Relaxed structures from a DFT study of interstitial H in a stack of amorphous Al2O3 between TiN(001) electrodes with 5.2 more O per nm²

They can include metastable forms and reference structures, such as a clean host or a free molecule. Learned potentials proposed many of the starting structures, and made any amorphous part.

A periodic cell (Al68HN65O114Ti65), relaxed in r2SCAN:
313
Lattice="10.79 0 0 0 10.79 0 0.1492 -0.0123 27.499" pbc="T T T"
Ti 8.822 4.15 0.006
N 0.973 0.54 0.129
N 5.157 1.317 0.14
N 9.311 2.177 0.123
N 2.668 2.98 0.15
N 6.812 3.817 0.124
N 0.169 4.612 0.119
Ti 2.312 5.03 0.074
N 4.325 5.463 0.108
N 8.469 6.359 0.112
Ti 10.624 6.856 0.09
Ti 8.057 8.496 0.05
N 7.634 10.465 0.133
N 1.837 7.151 0.246
N 5.943 7.952 0.185
N 10.124 8.844 0.176
N 3.5 9.617 0.208
N 8.873 4.234 2.135
N 9.708 0.101 2.201
Ti 0.978 0.536 2.226
N 3.075 0.915 2.208
Ti 5.155 1.343 2.197
N 7.218 1.747 2.2
Ti 9.296 2.132 2.211
N 0.585 2.575 2.184
Ti 2.687 2.969 2.226
N 4.733 3.397 2.224
Ti 6.777 3.793 2.208
Ti 0.17 4.603 2.2
N 2.248 5.056 2.193
Ti 4.339 5.467 2.242
N 6.388 5.893 2.162
Ti 8.438 6.323 2.193
N 10.541 6.735 2.191
N 3.903 7.551 2.234
Ti 5.927 7.971 2.216
N 8.042 8.403 2.174
N 1.415 9.236 2.224
Ti 3.491 9.639 2.233
N 5.559 10.051 2.207
Ti 7.631 10.492 2.227
Ti 1.871 7.158 2.259
Ti 10.131 8.866 2.256
Ti 9.706 0.093 4.334
N 0.992 0.502 4.329
Ti 3.075 0.91 4.349
N 5.147 1.327 4.324
Ti 7.218 1.746 4.345
N 9.294 2.159 4.321
Ti 0.58 2.577 4.342
N 2.655 2.987 4.331
N 6.802 3.818 4.324
Ti 8.878 4.241 4.313
N 0.162 4.651 4.321
Ti 2.234 5.062 4.321
N 4.315 5.475 4.345
Ti 6.391 5.887 4.324
N 8.462 6.312 4.314
Ti 10.532 6.726 4.298
N 5.973 7.969 4.332
Ti 8.049 8.387 4.3
N 10.121 8.807 4.348
Ti 1.404 9.215 4.337
N 3.483 9.627 4.338
Ti 5.562 10.046 4.344
N 7.636 10.464 4.333
Ti 4.734 3.398 4.36
N 1.821 7.141 4.351
Ti 3.896 7.555 4.37
Ti 0.983 0.482 6.44
Ti 5.147 1.309 6.427
Ti 9.312 2.14 6.438
Ti 2.635 2.983 6.429
Ti 6.811 3.822 6.448
Ti 0.153 4.668 6.426
Ti 8.483 6.345 6.427
N 10.524 6.728 6.447
Ti 6 7.977 6.427
Ti 3.478 9.618 6.429
Ti 7.653 10.44 6.435
N 9.711 0.08 6.462
N 3.065 0.906 6.479
N 7.225 1.734 6.475
N 0.577 2.579 6.483
N 4.724 3.398 6.491
N 8.881 4.239 6.478
N 2.225 5.063 6.482
Ti 4.301 5.484 6.463
N 6.395 5.896 6.474
Ti 1.774 7.141 6.461
N 3.897 7.552 6.497
N 8.049 8.388 6.469
Ti 10.107 8.799 6.47
N 1.398 9.211 6.471
N 5.563 10.037 6.473
N 1.023 0.499 8.488
N 5.132 1.314 8.488
N 9.312 2.162 8.482
N 2.647 2.966 8.508
N 6.812 3.804 8.491
N 4.316 5.487 8.512
N 8.442 6.337 8.507
N 1.785 7.128 8.485
N 5.998 7.965 8.512
N 10.087 8.799 8.534
N 3.488 9.612 8.496
N 7.639 10.452 8.54
N 0.137 4.672 8.569
Ti 3.059 0.873 8.699
Ti 7.227 1.686 8.691
Ti 0.609 2.558 8.744
Ti 4.668 3.337 8.661
Ti 8.904 4.217 8.665
Ti 6.456 5.936 8.693
Ti 3.914 7.586 8.668
Ti 2.164 5.099 8.751
Ti 1.407 9.186 8.814
Ti 5.548 10.032 8.76
Ti 9.758 0.095 8.882
Ti 8.001 8.438 8.916
Ti 10.432 6.766 8.985
O 7.149 1.921 10.476
O 4.841 3.607 10.5
O 8.632 4.109 10.546
O 2.505 5.179 10.507
O 6.286 5.586 10.497
O 3.92 7.316 10.529
O 1.575 8.998 10.513
O 9.98 0.167 10.555
O 3.107 0.878 10.584
O 0.587 2.589 10.609
O 5.523 9.946 10.555
O 10.11 6.905 10.692
Al 4.408 5.539 10.801
O 7.866 8.505 10.8
Al 6.756 3.771 10.857
Al 9.988 3.414 11.497
Al 2.634 8.101 11.579
Al 4.368 0.111 11.736
Al 2.052 1.85 11.728
Al 9.231 7.954 11.856
Al 6.815 9.605 12.013
O 2.655 3.403 12.242
Al 7.293 1.454 12.259
Al 1.869 5.012 12.269
Al 10.058 0.076 12.396
O 9.065 2.213 12.427
O 0.121 4.567 12.406
O 3.604 9.362 12.357
O 8.229 10.653 12.354
O 6.352 3.083 12.51
O 4.474 5.248 12.53
O 1.941 6.803 12.507
O 10.419 9.095 12.514
O 5.938 0.311 12.583
O 0.995 0.842 12.688
Al 4.476 3.357 12.698
O 3.915 1.472 12.861
O 6.051 8.548 13.285
O 8.588 7.801 13.507
Al 4.391 8.733 13.83
Al 9.246 2.449 14.195
O 8.901 4.239 14.231
O 1.863 4.957 14.22
Al 10.391 8.367 14.164
O 9.973 0.535 14.254
Al 10.721 4.649 14.285
Al 4.777 5.635 14.382
O 10.698 6.569 14.378
Al 1.899 6.856 14.416
O 3.771 7.171 14.368
O 1.443 8.627 14.415
Al 0.904 1.199 14.492
O 0.148 2.817 14.531
O 4.336 3.846 14.485
O 6.513 6.092 14.478
Al 3.983 1.017 14.613
Al 7.133 7.9 14.605
O 2.51 1.935 14.824
O 3.818 10.043 14.911
O 7.938 1.584 15.014
Al 2.676 3.63 15.087
Al 7.803 5.153 15.238
O 7.381 9.684 15.396
Al 8.808 10.702 15.456
O 9.863 9.121 15.682
Al 2.266 9.499 15.671
O 1.315 0.14 15.904
O 5.089 1.534 15.861
Al 6.672 2.261 15.968
O 8.615 6.496 16.117
O 6.997 3.956 16.241
O 10.64 4.688 16.196
Al 10.47 6.439 16.215
O 1.486 6.786 16.204
O 6.041 7.922 16.227
O 4.427 5.585 16.409
O 2.255 3.757 16.823
Al 6.879 9.269 17.049
Al 5.558 6.601 17.242
O 2.792 8.756 17.219
O 8.92 0.14 17.302
Al 0.549 3.67 17.419
O 10.87 1.964 17.538
Al 9.792 9.212 17.471
Al 1.344 0.676 17.643
Al 3.495 4.722 17.637
O 6.685 1.954 17.707
O 3.18 1 17.802
Al 4.901 1.641 17.79
Al 1.634 7.398 17.826
O 10.466 7.436 17.795
H 9.391 5.264 17.949
Al 8.475 6.654 18.023
O 8.174 8.471 17.969
Al 6.932 3.789 18.133
O 6.872 5.782 18.093
O 0.55 9.864 18.055
O 5.668 10.028 18.134
O 4.642 3.467 18.206
Al 4.145 9.08 18.27
Al 9.244 1.594 18.368
O 8.685 3.278 18.464
O 2.432 5.899 18.484
O 4.756 7.449 18.587
O 0.367 4.006 19.229
Al 9.412 4.56 19.513
O 1.429 0.741 19.561
Al 3.164 1.039 19.628
O 1.372 7.815 19.649
O 4.962 1.258 19.669
O 9.087 6.384 19.82
Al 0.954 9.809 19.807
O 3.593 9.874 19.761
O 6.541 3.836 19.865
O 9.328 1.181 20.13
O 4.299 5.327 20.11
Al 10.406 7.501 20.121
Al 5.66 10.35 20.132
Al 4.762 3.524 20.16
Al 2.745 6.298 20.201
O 10.02 9.275 20.192
O 3.027 2.776 20.266
Al 5.228 6.898 20.277
O 6.164 8.53 20.475
Al 1.475 3.515 20.558
O 7.106 0.189 21.138
O 3.674 7.536 21.145
Al 8.85 10.385 21.091
O 8.896 3.921 21.199
O 1.767 5.171 21.18
O 6.543 6.203 21.402
Al 6.959 4.364 21.496
O 1.625 9.828 21.473
Al 9.639 2.232 21.63
Al 3.365 9.25 21.583
O 10.712 6.975 21.817
Al 7.043 7.864 21.822
O 4.817 10.264 21.826
O 0.568 2.726 21.856
O 5.396 3.413 21.935
O 8.521 8.749 22.136
O 9.819 0.386 22.444
Al 6.007 0.486 22.604
Al 0.953 5.787 22.569
Al 0.648 10.51 22.793
Al 9.767 7.86 23.007
O 7.318 4.615 23.276
O 9.055 2.537 23.384
O 1.666 0.994 23.523
O 4.722 1.424 23.475
Al 4.547 3.352 23.528
O 2.781 3.676 23.546
O 6.423 7.785 23.514
O 3.082 9.47 23.48
Al 1.272 2.786 23.598
O 0.147 4.599 23.644
O 2.038 6.714 23.604
O 0.26 8.943 23.6
Al 9.018 4.362 23.671
O 4.745 5.279 23.784
O 8.988 6.467 23.767
O 7.29 10.679 23.757
Al 6.329 5.982 23.878
Al 3.324 0.406 23.974
Al 1.891 8.381 24.202
Al 8.614 1.051 24.294
Al 3.245 5.739 24.51
Al 6.949 9.103 24.599
O 9.74 0.251 25.436
O 0.702 2.887 25.447
O 4.883 3.328 25.426
Al 0.334 4.773 25.52
Al 8.732 6.49 25.539
O 3.807 7.207 25.507
O 7.539 1.778 25.561
O 9.201 4.533 25.553
O 6.894 6.024 25.595
O 8.222 8.325 25.613
O 5.675 9.729 25.619
O 3.252 0.759 25.673
O 2.13 5.098 25.732
O 10.622 6.565 25.768
O 1.661 9.052 25.768
Ti 4.896 3.361 27.125
Ti 9.869 0.102 27.181
Ti 3.994 7.522 27.217
Ti 7.355 1.712 27.263
Ti 0.758 2.516 27.259
Ti 5.65 9.999 27.345
Ti 3.24 0.906 27.372
Ti 6.484 5.91 27.419
Ti 1.577 9.256 27.463

A periodic cell (Al68HN65O114Ti65), relaxed in r2SCAN:
313
Lattice="10.79 0 0 0 10.79 0 0.1492 -0.0123 27.499" pbc="T T T"
Ti 8.818 4.153 0.027
N 0.967 0.54 0.142
N 9.304 2.175 0.136
N 6.795 3.819 0.142
N 0.167 4.61 0.108
Ti 2.311 5.026 0.081
N 4.32 5.46 0.095
N 8.48 6.349 0.117
Ti 10.618 6.848 0.091
Ti 8.059 8.48 0.073
N 7.621 10.459 0.144
N 5.146 1.317 0.155
N 2.666 2.978 0.151
N 1.83 7.157 0.237
N 5.938 7.956 0.195
N 10.114 8.839 0.186
N 3.49 9.614 0.207
N 8.87 4.233 2.138
N 9.703 0.101 2.2
Ti 0.975 0.534 2.235
N 3.068 0.915 2.211
Ti 5.142 1.341 2.215
N 7.212 1.746 2.2
Ti 9.293 2.135 2.218
N 0.581 2.575 2.182
Ti 2.685 2.971 2.23
N 4.726 3.399 2.231
Ti 6.766 3.794 2.22
Ti 0.173 4.607 2.199
N 2.243 5.056 2.189
Ti 4.327 5.462 2.242
N 6.383 5.894 2.165
Ti 8.446 6.32 2.198
N 10.539 6.733 2.19
N 3.897 7.551 2.223
Ti 5.923 7.977 2.226
N 8.038 8.4 2.181
N 1.409 9.236 2.223
Ti 3.485 9.64 2.242
N 5.552 10.051 2.211
Ti 7.623 10.486 2.236
Ti 1.859 7.16 2.259
Ti 10.127 8.86 2.262
Ti 9.703 0.095 4.332
N 0.988 0.503 4.33
N 5.142 1.328 4.327
Ti 7.214 1.747 4.346
N 9.29 2.161 4.32
N 2.651 2.989 4.329
N 6.797 3.82 4.33
Ti 8.875 4.242 4.317
N 0.16 4.654 4.316
Ti 2.232 5.066 4.317
N 4.311 5.477 4.35
Ti 6.387 5.889 4.318
N 8.459 6.314 4.316
Ti 10.53 6.727 4.3
N 1.817 7.143 4.348
N 5.969 7.971 4.333
Ti 8.043 8.389 4.309
Ti 1.4 9.216 4.336
N 3.478 9.629 4.338
Ti 5.555 10.047 4.35
N 7.631 10.465 4.335
Ti 3.071 0.91 4.354
Ti 0.578 2.58 4.354
Ti 4.728 3.401 4.37
Ti 3.891 7.556 4.37
N 10.117 8.809 4.351
Ti 0.978 0.474 6.432
Ti 5.145 1.31 6.424
Ti 9.305 2.136 6.429
Ti 2.642 2.984 6.427
Ti 0.149 4.681 6.416
Ti 8.482 6.351 6.421
N 10.521 6.734 6.447
Ti 5.991 7.98 6.423
Ti 3.47 9.622 6.425
Ti 7.654 10.447 6.43
N 9.708 0.082 6.464
N 3.061 0.907 6.487
N 7.222 1.738 6.477
N 0.575 2.582 6.485
N 4.722 3.4 6.497
Ti 6.804 3.827 6.45
N 8.879 4.243 6.474
N 2.223 5.068 6.485
Ti 4.301 5.487 6.468
N 6.393 5.901 6.476
Ti 1.771 7.149 6.454
N 3.894 7.556 6.498
N 8.046 8.394 6.488
Ti 10.109 8.806 6.464
N 1.395 9.213 6.474
N 5.558 10.04 6.477
N 1.017 0.499 8.492
N 5.128 1.317 8.493
N 9.309 2.16 8.476
N 2.647 2.969 8.504
N 6.812 3.81 8.502
N 4.319 5.489 8.526
N 8.446 6.345 8.504
N 1.777 7.131 8.482
N 5.994 7.971 8.508
N 10.089 8.81 8.539
N 3.478 9.618 8.5
N 7.642 10.463 8.539
Ti 0.605 2.56 8.645
Ti 4.662 3.319 8.634
Ti 8.908 4.231 8.624
N 0.136 4.685 8.561
Ti 3.915 7.602 8.643
Ti 3.054 0.871 8.681
Ti 7.241 1.688 8.659
Ti 2.144 5.106 8.708
Ti 6.466 5.951 8.676
Ti 5.539 10.042 8.734
Ti 8.002 8.454 8.839
Ti 1.402 9.187 8.809
Ti 9.766 0.105 8.892
Ti 10.431 6.772 8.977
O 7.185 1.94 10.464
O 4.845 3.586 10.51
O 8.646 4.136 10.533
O 2.503 5.173 10.487
O 6.285 5.595 10.488
O 3.919 7.316 10.523
O 1.562 8.987 10.521
O 5.492 9.952 10.542
O 9.994 0.186 10.579
O 3.097 0.916 10.616
O 0.579 2.603 10.576
Al 4.402 5.521 10.689
O 10.122 6.911 10.703
Al 6.767 3.783 10.789
O 7.876 8.56 10.791
Al 10.01 3.439 11.425
Al 1.951 1.903 11.619
Al 2.644 8.091 11.554
Al 4.357 0.153 11.734
Al 9.234 7.991 11.802
Al 6.825 9.667 11.905
Al 7.317 1.502 12.219
Al 1.955 5.002 12.22
O 2.666 3.369 12.252
Al 10.081 0.1 12.402
O 9.109 2.278 12.448
O 0.184 4.551 12.387
O 4.428 5.249 12.449
O 3.579 9.386 12.357
O 8.253 10.696 12.416
O 5.971 0.354 12.503
O 6.396 3.131 12.498
O 1.985 6.786 12.549
O 10.424 9.114 12.525
Al 4.493 3.317 12.639
O 0.993 0.933 12.736
O 4.003 1.489 12.955
O 6.046 8.611 13.227
O 8.632 7.761 13.498
Al 4.383 8.776 13.799
Al 10.434 8.312 14.112
Al 9.28 2.535 14.181
Al 10.802 4.69 14.176
Al 4.838 5.661 14.15
O 10.015 0.54 14.317
O 8.979 4.316 14.348
O 1.907 4.942 14.325
O 6.549 6.137 14.419
O 10.709 6.498 14.408
Al 1.967 6.839 14.441
O 3.846 7.175 14.382
O 1.481 8.608 14.392
Al 0.958 1.31 14.528
O 4.445 3.907 14.469
Al 7.132 7.969 14.475
Al 4.005 1.063 14.671
O 0.14 2.904 14.665
O 2.569 2.044 14.943
O 3.83 10.069 14.929
O 7.941 1.703 14.989
Al 7.777 5.197 15.237
Al 2.858 3.737 15.269
O 7.499 9.672 15.326
Al 8.719 0.102 15.396
Al 2.251 9.529 15.645
O 9.999 8.642 15.802
O 1.324 0.183 15.903
O 5.185 1.504 15.918
Al 6.685 2.359 15.967
Al 10.46 6.729 16.228
O 1.482 6.816 16.222
O 6.11 7.935 16.152
O 6.953 4.04 16.272
O 8.651 6.299 16.351
O 4.344 5.535 16.555
O 10.62 4.807 16.683
H 9.708 4.503 16.831
O 2.38 3.729 17.028
Al 6.892 9.315 16.962
O 8.96 0.124 17.188
Al 5.441 6.684 17.162
O 2.768 8.803 17.2
Al 9.807 9.228 17.486
O 10.85 2.001 17.59
Al 1.329 0.68 17.659
O 6.989 1.92 17.7
Al 0.744 3.633 17.681
O 3.294 0.843 17.82
Al 5.111 1.395 17.819
Al 1.708 7.4 17.842
Al 3.639 4.702 17.945
O 5.652 10.206 17.917
O 10.511 7.45 17.96
O 8.141 8.523 17.962
O 0.546 9.892 18.047
Al 8.268 6.74 18.051
O 4.888 3.318 18.177
Al 6.852 3.864 18.158
O 6.714 5.881 18.169
Al 4.117 9.269 18.198
Al 9.031 1.688 18.273
O 8.746 3.57 18.345
O 2.324 5.864 18.528
O 4.722 7.615 18.487
O 0.395 3.935 19.433
O 9.158 6.142 19.517
O 1.486 0.705 19.555
Al 3.216 1.001 19.624
O 5.052 1.251 19.74
Al 9.455 4.396 19.737
O 1.462 7.861 19.656
O 4.323 5.266 19.765
Al 0.944 9.78 19.805
O 3.756 9.902 19.824
O 6.638 3.773 19.91
Al 10.452 7.412 19.911
O 9.2 1.236 20.023
Al 5.29 6.887 20.082
O 9.999 9.2 20.1
O 3.077 2.756 20.189
Al 4.877 3.322 20.151
Al 2.756 6.29 20.201
Al 5.65 10.288 20.287
O 6.228 8.514 20.369
Al 1.572 3.465 20.738
Al 8.829 10.314 21.026
O 3.776 7.461 21.091
O 7.106 0.154 21.199
O 8.898 3.867 21.334
O 1.893 5.146 21.254
O 6.542 6.188 21.262
O 1.679 9.783 21.437
Al 6.908 4.379 21.547
Al 3.393 9.155 21.645
Al 9.634 2.104 21.668
O 10.65 6.843 21.651
Al 6.968 7.834 21.823
O 0.553 2.642 21.9
O 5.343 3.451 21.928
O 8.486 8.681 22.039
O 4.91 10.072 21.955
O 9.899 0.315 22.238
Al 0.94 5.765 22.571
Al 6.041 0.386 22.717
Al 0.661 10.436 22.748
Al 9.745 7.782 22.882
O 7.282 4.627 23.291
O 4.721 1.357 23.441
O 9.023 2.433 23.411
O 2.753 3.454 23.408
Al 4.492 3.311 23.546
O 6.408 7.727 23.516
O 0.229 8.859 23.497
O 3.045 9.42 23.488
O 1.624 0.889 23.555
O 0.134 4.569 23.623
O 2.013 6.728 23.588
Al 1.238 2.676 23.662
Al 9.007 4.311 23.668
O 9.007 6.438 23.731
O 4.669 5.282 23.802
O 7.346 10.616 23.814
Al 3.302 0.363 24.01
Al 6.273 5.94 23.99
Al 1.826 8.371 24.244
Al 8.521 1.073 24.469
Al 3.254 5.89 24.595
Al 6.949 9.035 24.648
O 4.864 3.307 25.401
O 9.718 0.249 25.467
O 0.689 2.868 25.45
O 9.195 4.516 25.531
Al 0.339 4.753 25.517
Al 8.748 6.468 25.527
O 3.782 7.317 25.527
O 7.432 1.817 25.618
O 6.903 6.011 25.627
O 8.232 8.284 25.619
O 5.668 9.716 25.612
O 3.258 0.766 25.683
O 2.148 5.077 25.69
O 10.63 6.549 25.753
O 1.568 9.115 25.756
Ti 4.888 3.358 27.112
Ti 9.856 0.098 27.226
Ti 7.329 1.716 27.348
Ti 0.748 2.506 27.295
Ti 3.99 7.545 27.283
Ti 3.238 0.905 27.394
Ti 5.651 9.996 27.353
Ti 6.475 5.898 27.484
Ti 1.559 9.257 27.474

A periodic cell (Al68HN65O114Ti65), relaxed in r2SCAN:
313
Lattice="10.79 0 0 0 10.79 0 0.1492 -0.0123 27.499" pbc="T T T"
Ti 8.815 4.154 0.026
N 0.965 0.542 0.141
N 9.301 2.176 0.135
N 6.792 3.82 0.141
N 0.165 4.612 0.107
Ti 2.31 5.027 0.08
N 4.317 5.462 0.093
N 8.477 6.35 0.116
Ti 10.616 6.85 0.09
Ti 8.056 8.482 0.073
N 7.618 10.461 0.143
N 5.143 1.319 0.155
N 2.664 2.98 0.151
N 1.828 7.158 0.236
N 5.936 7.959 0.195
N 10.112 8.841 0.184
N 3.489 9.617 0.208
N 8.869 4.235 2.138
N 9.701 0.102 2.199
Ti 0.974 0.535 2.236
N 3.067 0.917 2.211
Ti 5.141 1.343 2.215
N 7.21 1.748 2.2
Ti 9.291 2.136 2.218
N 0.579 2.578 2.179
Ti 2.685 2.973 2.23
N 4.725 3.401 2.231
Ti 6.764 3.796 2.22
Ti 0.171 4.61 2.198
N 2.242 5.058 2.188
Ti 4.325 5.463 2.242
N 6.381 5.896 2.164
Ti 8.445 6.322 2.197
N 10.538 6.735 2.189
N 3.896 7.553 2.222
Ti 5.922 7.979 2.226
N 8.036 8.402 2.18
N 1.408 9.238 2.223
Ti 3.484 9.642 2.242
N 5.551 10.053 2.21
Ti 7.623 10.488 2.236
Ti 1.858 7.162 2.259
Ti 10.125 8.862 2.261
Ti 9.703 0.097 4.332
N 0.988 0.505 4.329
N 5.143 1.331 4.327
Ti 7.214 1.749 4.345
N 9.29 2.163 4.319
N 2.651 2.992 4.329
N 6.797 3.822 4.33
Ti 8.874 4.244 4.317
N 0.159 4.656 4.315
Ti 2.232 5.068 4.316
N 4.31 5.479 4.35
Ti 6.387 5.891 4.317
N 8.459 6.316 4.316
Ti 10.529 6.73 4.298
N 1.817 7.145 4.347
N 5.968 7.973 4.333
Ti 8.043 8.391 4.307
N 10.117 8.811 4.35
Ti 1.4 9.219 4.335
N 3.478 9.631 4.337
Ti 5.555 10.049 4.349
N 7.631 10.467 4.335
Ti 3.071 0.912 4.354
Ti 0.578 2.583 4.353
Ti 4.728 3.403 4.369
Ti 3.892 7.559 4.37
Ti 0.978 0.477 6.431
Ti 5.148 1.312 6.423
Ti 9.304 2.137 6.429
Ti 2.643 2.988 6.426
Ti 6.805 3.828 6.45
Ti 0.149 4.685 6.415
Ti 8.484 6.354 6.42
N 10.522 6.737 6.445
Ti 5.994 7.983 6.423
Ti 3.471 9.625 6.424
Ti 7.655 10.449 6.431
N 9.709 0.085 6.463
N 3.063 0.91 6.486
N 7.223 1.74 6.477
N 0.575 2.585 6.483
N 4.723 3.403 6.496
N 8.879 4.245 6.473
N 2.224 5.071 6.484
Ti 4.302 5.49 6.468
N 6.394 5.903 6.475
Ti 1.771 7.152 6.453
N 3.895 7.559 6.497
N 8.047 8.397 6.485
Ti 10.108 8.808 6.464
N 1.395 9.216 6.473
N 5.56 10.043 6.477
N 1.02 0.502 8.489
N 5.132 1.32 8.492
N 9.31 2.162 8.476
N 2.648 2.973 8.503
N 6.813 3.811 8.499
N 4.321 5.494 8.525
N 8.449 6.349 8.505
N 1.778 7.135 8.48
N 5.997 7.974 8.509
N 10.09 8.812 8.538
N 3.48 9.622 8.499
N 7.644 10.464 8.541
Ti 0.606 2.562 8.642
Ti 4.665 3.322 8.634
Ti 8.908 4.234 8.622
N 0.137 4.689 8.561
Ti 3.915 7.608 8.643
Ti 3.058 0.873 8.678
Ti 7.242 1.69 8.667
Ti 2.143 5.111 8.707
Ti 6.468 5.954 8.675
Ti 5.542 10.045 8.738
Ti 1.403 9.191 8.806
Ti 9.769 0.105 8.895
Ti 8.005 8.456 8.852
Ti 10.431 6.778 8.985
O 7.188 1.938 10.469
O 4.847 3.592 10.507
O 8.642 4.14 10.528
O 2.506 5.187 10.485
O 6.287 5.598 10.485
O 3.917 7.325 10.522
O 1.559 8.993 10.52
O 5.496 9.954 10.545
O 10.009 0.176 10.581
O 3.112 0.921 10.61
O 0.579 2.603 10.571
Al 4.404 5.529 10.681
O 10.124 6.929 10.71
Al 6.768 3.784 10.793
O 7.886 8.559 10.799
Al 10.004 3.435 11.416
Al 1.961 1.911 11.601
Al 2.642 8.099 11.552
Al 4.367 0.16 11.737
Al 9.246 8.006 11.823
Al 6.834 9.667 11.912
Al 7.332 1.503 12.233
O 2.668 3.376 12.24
Al 1.968 5.016 12.217
O 0.181 4.581 12.339
Al 10.104 0.102 12.407
O 9.109 2.286 12.446
O 4.423 5.262 12.441
O 3.572 9.393 12.362
O 8.27 10.69 12.41
O 5.983 0.351 12.51
O 6.395 3.136 12.497
Al 4.495 3.323 12.639
O 1.974 6.806 12.56
O 10.44 9.113 12.565
O 1.031 0.926 12.718
O 4.022 1.5 12.952
O 6.043 8.592 13.211
O 8.628 7.769 13.519
Al 4.389 8.779 13.795
Al 10.779 4.677 14.106
Al 4.849 5.669 14.14
Al 9.31 2.467 14.202
Al 10.399 8.324 14.17
O 10.042 0.617 14.282
O 8.984 4.284 14.34
O 1.894 4.946 14.291
O 6.555 6.135 14.437
O 3.848 7.179 14.385
Al 0.989 1.33 14.506
O 4.434 3.927 14.461
O 10.671 6.491 14.483
Al 1.979 6.83 14.454
Al 7.118 7.989 14.491
O 1.444 8.571 14.487
O 0.177 2.929 14.636
Al 4.034 1.075 14.671
O 2.595 2.053 14.935
O 3.835 10.077 14.921
O 7.995 1.635 15.029
Al 7.784 5.168 15.23
Al 2.849 3.749 15.258
O 7.397 9.726 15.309
Al 8.846 10.722 15.403
Al 2.264 9.556 15.649
O 9.855 9.09 15.679
O 1.342 0.208 15.895
O 5.202 1.506 15.93
Al 6.745 2.299 15.983
O 1.518 6.688 16.239
O 6.111 7.932 16.17
O 6.971 4.002 16.269
O 8.681 6.285 16.334
Al 10.525 6.451 16.3
O 4.343 5.529 16.564
O 10.573 4.692 16.795
O 2.383 3.722 17.027
H 9.675 4.357 17.015
Al 6.885 9.344 16.958
O 8.916 0.127 17.248
Al 5.443 6.675 17.164
O 2.769 8.78 17.183
Al 9.8 9.252 17.471
O 10.846 1.971 17.607
Al 1.33 0.672 17.656
O 6.979 1.917 17.738
Al 0.783 3.567 17.738
O 3.284 0.848 17.822
Al 5.1 1.406 17.822
Al 1.713 7.389 17.826
O 10.519 7.486 17.823
Al 3.637 4.697 17.948
O 8.139 8.517 17.938
O 5.641 10.198 17.95
Al 8.265 6.745 18.017
O 0.557 9.887 18.034
O 4.877 3.317 18.189
Al 6.843 3.855 18.155
O 6.725 5.868 18.155
Al 4.112 9.247 18.201
Al 8.999 1.667 18.286
O 8.743 3.565 18.353
O 2.315 5.851 18.546
O 4.712 7.596 18.492
O 0.403 3.9 19.47
O 9.21 6.149 19.459
O 1.479 0.701 19.562
Al 3.208 0.996 19.627
O 1.425 7.855 19.629
O 5.038 1.249 19.746
Al 9.467 4.393 19.739
O 4.322 5.259 19.78
Al 0.937 9.779 19.794
O 3.733 9.891 19.816
O 6.635 3.771 19.912
Al 10.445 7.425 19.923
O 9.189 1.242 20.043
Al 5.281 6.883 20.089
O 9.984 9.202 20.075
O 3.072 2.749 20.2
Al 4.876 3.31 20.156
Al 2.759 6.262 20.213
Al 5.642 10.282 20.266
O 6.216 8.506 20.368
Al 1.578 3.451 20.783
Al 8.821 10.319 21.02
O 3.759 7.456 21.089
O 7.095 0.144 21.188
O 8.898 3.882 21.337
O 1.885 5.141 21.274
O 6.545 6.187 21.257
O 1.66 9.762 21.433
Al 6.905 4.377 21.548
Al 3.381 9.152 21.64
Al 9.627 2.103 21.676
O 10.638 6.848 21.654
Al 6.963 7.835 21.821
O 0.543 2.628 21.927
O 5.344 3.444 21.932
O 4.897 10.071 21.939
O 8.484 8.678 22.028
O 9.889 0.307 22.243
Al 0.926 5.77 22.581
Al 6.032 0.378 22.704
Al 0.653 10.428 22.748
Al 9.734 7.785 22.89
O 7.275 4.629 23.292
O 4.719 1.348 23.44
O 9.004 2.432 23.409
O 2.749 3.431 23.394
Al 4.488 3.302 23.547
O 6.401 7.726 23.513
O 0.221 8.856 23.504
O 3.042 9.413 23.483
O 1.621 0.871 23.561
O 10.913 4.575 23.627
O 2.006 6.73 23.592
Al 1.238 2.656 23.677
Al 9 4.311 23.67
O 8.998 6.44 23.733
O 4.659 5.281 23.8
O 7.336 10.611 23.806
Al 3.302 0.353 24.011
Al 6.265 5.938 23.991
Al 1.821 8.372 24.247
Al 8.508 1.068 24.465
Al 3.251 5.897 24.599
Al 6.941 9.034 24.649
O 4.859 3.306 25.399
O 9.71 0.25 25.463
O 0.685 2.866 25.452
O 9.189 4.516 25.533
Al 0.334 4.752 25.517
Al 8.742 6.468 25.529
O 3.78 7.321 25.528
O 7.424 1.813 25.618
O 6.897 6.013 25.627
O 8.226 8.286 25.617
O 5.661 9.718 25.612
O 3.257 0.766 25.682
O 2.145 5.074 25.686
O 10.626 6.549 25.752
O 1.568 9.121 25.756
Ti 4.886 3.359 27.111
Ti 9.853 0.1 27.222
Ti 7.326 1.717 27.348
Ti 0.745 2.506 27.302
Ti 3.988 7.548 27.286
Ti 3.236 0.907 27.393
Ti 5.649 9.998 27.353
Ti 6.472 5.899 27.486
Ti 1.556 9.26 27.475
